Relaxed structures: Sc4RuCo

In Sc4RuCo, every Sc atom was replaced by Y or Hf. Each began in the structure of Sc4RuCo, and the atoms and the lattice relaxed within its symmetry.

Sc4RuCo (I422), relaxed in SOGGA (VASP):
{"group": "I422", "cell": {"a": 6.257, "c": 5.68}, "sites": [["Co", "2a", 0, 0, 0], ["Ru", "2b", 0, 0, 0.5], ["Sc", "8j", 0.1776, 0.3224, 0.75]]}

Sc4RuCo (I422), relaxed in optB88-vdW (VASP):
{"group": "I422", "cell": {"a": 6.284, "c": 5.775}, "sites": [["Co", "2a", 0, 0, 0], ["Ru", "2b", 0, 0, 0.5], ["Sc", "8j", 0.1782, 0.3218, 0.75]]}

Sc4RuCo (I422), relaxed in HSE03 (our DFT code):
{"group": "I422", "cell": {"a": 6.301, "c": 5.811}, "sites": [["Co", "2a", 0, 0, 0], ["Ru", "2b", 0, 0, 0.5], ["Sc", "8j", 0.1815, 0.3185, 0.75]]}

Y4RuCo (I422), relaxed in PBEsol (our DFT code):
{"group": "I422", "cell": {"a": 6.697, "c": 6.128}, "sites": [["Co", "2a", 0, 0, 0], ["Ru", "2b", 0, 0, 0.5], ["Y", "8j", 0.1811, 0.3189, 0.75]]}

Y4RuCo (I422), relaxed in optB88-vdW (VASP):
{"group": "I422", "cell": {"a": 6.741, "c": 6.225}, "sites": [["Co", "2a", 0, 0, 0], ["Ru", "2b", 0, 0, 0.5], ["Y", "8j", 0.1812, 0.3188, 0.75]]}

Y4RuCo (I422), relaxed in r2SCAN+rVV10 (our DFT code):
{"group": "I422", "cell": {"a": 6.756, "c": 6.21}, "sites": [["Co", "2a", 0, 0, 0], ["Ru", "2b", 0, 0, 0.5], ["Y", "8j", 0.1822, 0.3178, 0.75]]}

Y4RuCo (I422), relaxed in HSE06 (our DFT code):
{"group": "I422", "cell": {"a": 6.761, "c": 6.281}, "sites": [["Co", "2a", 0, 0, 0], ["Ru", "2b", 0, 0, 0.5], ["Y", "8j", 0.1847, 0.3153, 0.75]]}

Y4RuCo (I422), relaxed in HSE03 (our DFT code):
{"group": "I422", "cell": {"a": 6.762, "c": 6.279}, "sites": [["Co", "2a", 0, 0, 0], ["Ru", "2b", 0, 0, 0.5], ["Y", "8j", 0.1845, 0.3155, 0.75]]}

Hf4RuCo (I422), relaxed in PBEsol (our DFT code):
{"group": "I422", "cell": {"a": 6.249, "c": 5.624}, "sites": [["Co", "2a", 0, 0, 0], ["Hf", "8j", 0.1764, 0.3236, 0.75], ["Ru", "2b", 0, 0, 0.5]]}

Hf4RuCo (I422), relaxed in SOGGA (VASP):
{"group": "I422", "cell": {"a": 6.231, "c": 5.595}, "sites": [["Co", "2a", 0, 0, 0], ["Hf", "8j", 0.1761, 0.3239, 0.75], ["Ru", "2b", 0, 0, 0.5]]}

Hf4RuCo (I422), relaxed in optB88-vdW (VASP):
{"group": "I422", "cell": {"a": 6.283, "c": 5.704}, "sites": [["Co", "2a", 0, 0, 0], ["Hf", "8j", 0.1769, 0.3231, 0.75], ["Ru", "2b", 0, 0, 0.5]]}

Hf4RuCo (I422), relaxed in r2SCAN+rVV10 (our DFT code):
{"group": "I422", "cell": {"a": 6.267, "c": 5.669}, "sites": [["Co", "2a", 0, 0, 0], ["Hf", "8j", 0.1773, 0.3227, 0.75], ["Ru", "2b", 0, 0, 0.5]]}

Hf4RuCo (I422), relaxed in HSE06 (our DFT code):
{"group": "I422", "cell": {"a": 6.282, "c": 5.75}, "sites": [["Co", "2a", 0, 0, 0], ["Hf", "8j", 0.1805, 0.3195, 0.75], ["Ru", "2b", 0, 0, 0.5]]}

Hf4RuCo (I422), relaxed in HSE03 (our DFT code):
{"group": "I422", "cell": {"a": 6.284, "c": 5.746}, "sites": [["Co", "2a", 0, 0, 0], ["Hf", "8j", 0.18, 0.32, 0.75], ["Ru", "2b", 0, 0, 0.5]]}

Y4RuCo (I422), held on the lattice of Sc4RuCo, relaxed in r2SCAN (our DFT code):
{"group": "I422", "cell": {"a": 6.311, "c": 5.774}, "sites": [["Co", "2a", 0, 0, 0], ["Ru", "2b", 0, 0, 0.5], ["Y", "8j", 0.1759, 0.3241, 0.75]]}

Y4RuCo (I422), held on the lattice of Sc4RuCo, relaxed in PBEsol (our DFT code):
{"group": "I422", "cell": {"a": 6.253, "c": 5.7}, "sites": [["Co", "2a", 0, 0, 0], ["Ru", "2b", 0, 0, 0.5], ["Y", "8j", 0.1742, 0.3258, 0.75]]}

Y4RuCo (I422), held on the lattice of Sc4RuCo, relaxed in optB88-vdW (VASP):
{"group": "I422", "cell": {"a": 6.284, "c": 5.775}, "sites": [["Co", "2a", 0, 0, 0], ["Ru", "2b", 0, 0, 0.5], ["Y", "8j", 0.174, 0.326, 0.75]]}

Y4RuCo (I422), held on the lattice of Sc4RuCo, relaxed in r2SCAN+rVV10 (our DFT code):
{"group": "I422", "cell": {"a": 6.293, "c": 5.753}, "sites": [["Co", "2a", 0, 0, 0], ["Ru", "2b", 0, 0, 0.5], ["Y", "8j", 0.1755, 0.3245, 0.75]]}

Y4RuCo (I422), held on the lattice of Sc4RuCo, relaxed in HSE06 (our DFT code):
{"group": "I422", "cell": {"a": 6.298, "c": 5.813}, "sites": [["Co", "2a", 0, 0, 0], ["Ru", "2b", 0, 0, 0.5], ["Y", "8j", 0.1776, 0.3224, 0.75]]}

Y4RuCo (I422), held on the lattice of Sc4RuCo, relaxed in HSE03 (our DFT code):
{"group": "I422", "cell": {"a": 6.301, "c": 5.811}, "sites": [["Co", "2a", 0, 0, 0], ["Ru", "2b", 0, 0, 0.5], ["Y", "8j", 0.1775, 0.3225, 0.75]]}
